Relaxed point defects in Ca7Co4N12Na5 (C2)

Each is one defect in a periodic cell, named by the atoms that it adds and removes. Nearby atoms may have rearranged, and its site needn't be the most stable one. Unless it was free, the lattice is the bulk crystal's, which may come from another functional.

One N vacancy (Ca21Co12N35Na15, net moment 0.2 μB), relaxed in r2SCAN:
83
Lattice="-0.0015 -9.954 0.0137 -4.2473 4.9628 9.8047 -8.5314 0.0123 -9.8712" pbc="T T T"
N -8.501 -8.656 -7.502
Co -8.526 -6.98 -7.459
N -6.989 -6.31 -7.405
Na -6.642 -3.779 -7.362
Na -8.456 -1.088 -7.397
N -5.897 -8.684 -4.991
N -10.158 -3.721 -5.014
Co -8.537 -3.08 -4.969
N -8.536 -1.348 -4.969
Ca -6.183 -1.215 -4.957
Na -8.542 1.032 -5.038
Ca -10.414 -6.218 -4.941
Ca -6.629 -6.206 -4.931
N -6.92 -3.713 -4.898
Ca -11.101 1.209 -2.551
Ca -2.414 -8.702 -2.503
N -10.099 -6.465 -2.503
N -6.948 -6.223 -2.473
Na -4.276 -6.036 -2.528
Na -10.418 -3.827 -2.546
Ca -6.68 -3.762 -2.513
Co -4.288 -1.953 -2.46
N -5.915 -1.368 -2.508
Na -8.59 -1.214 -2.549
N -2.752 -1.168 -2.477
N -11.189 -1.148 -2.51
Na -6.048 1.176 -2.541
Co -8.488 -6.863 -2.408
N -4.327 -3.659 -2.386
Ca -1.887 -6.19 -0.056
N -6.872 -3.653 -0.058
N -8.52 -1.273 -0.068
Ca -10.893 -1.204 -0.072
Ca -6.146 -1.2 -0.07
N -11.134 1.29 -0.107
Ca -10.401 3.767 -0.07
N -2.61 -8.64 -0.039
Co -4.264 -8.039 -0.018
N -4.256 -6.291 -0.022
Ca -6.641 -6.188 0.001
Ca -4.267 -3.983 -0.035
N -1.662 -3.661 0.037
N -10.17 -3.645 -0.016
Co -8.519 -3.033 -0.038
Ca -2.382 -1.205 -0.044
Ca -8.531 1.041 0.004
N -5.912 1.291 -0.01
N -8.455 1.285 2.318
N -6.899 -6.38 2.441
N -1.472 -6.178 2.426
Ca -10.341 -3.785 2.424
N -4.217 -3.701 2.366
Co -4.244 -2.024 2.395
N -2.705 -1.356 2.43
N -5.709 -1.202 2.403
Na -8.492 -1.071 2.443
Ca -6.096 1.243 2.445
Co -8.53 3.002 2.387
N -10.073 3.798 2.376
Na -4.268 -6.077 2.477
Na -6.662 -3.85 2.464
Ca -1.822 -3.776 2.473
Na -2.404 1.154 2.461
Co -8.52 -3.083 4.846
N -8.517 -1.358 4.847
N -5.859 1.257 4.834
N -4.236 -6.348 4.894
Na -4.243 -3.971 4.918
N -6.892 -3.698 4.912
Ca -6.16 -1.226 4.899
Ca -2.349 -1.229 4.909
Na -8.52 1.018 4.86
N -2.61 1.245 4.937
Co -4.237 1.881 4.876
Ca -6.599 3.753 4.866
N -5.848 -1.382 7.324
Na -6.161 1.174 7.289
Na -4.316 3.918 7.289
N -4.301 -3.669 7.443
Co -4.217 -1.955 7.372
Ca -4.25 -3.996 9.782
Co -4.252 1.901 9.802
N -4.26 3.647 9.78
